Relaxed crystal structures

AgF3 (C2/c), relaxed in r2SCAN:
{"group": "C2/c", "cell": {"a": 8.635, "b": 5.535, "c": 7.443, "beta": 139.43}, "sites": [["Ag", "4a", 0, 0, 0], ["F", "4e", 0, 0.1419, 0.25], ["F", "8f", 0.2998, 0.153, 0.2243]]}

TlF3 (R-3c), relaxed in r2SCAN:
{"group": "R-3c", "cell": {"a": 5.288, "c": 15.539}, "sites": [["Tl", "6b", 0, 0, 0], ["F", "18e", 0.342, 0, 0.25]]}

AgF3 (C2/c), no spin, relaxed in r2SCAN:
{"group": "C2/c", "cell": {"a": 8.81, "b": 5.099, "c": 7.228, "beta": 135.3}, "sites": [["Ag", "4a", 0, 0, 0], ["F", "4e", 0, 0.1762, 0.25], ["F", "8f", 0.3362, 0.2156, 0.2608]]}

TlAgF6 (P4212), relaxed in r2SCAN:
{"group": "P42_12", "cell": {"a": 5.377, "c": 7.453}, "sites": [["Ag", "2a", 0, 0, 0], ["Tl", "2c", 0, 0.5, 0.3831], ["F", "4f", 0.3241, 0.3241, 0.5], ["F", "8g", 0.3059, 0.6734, 0.1788]]}
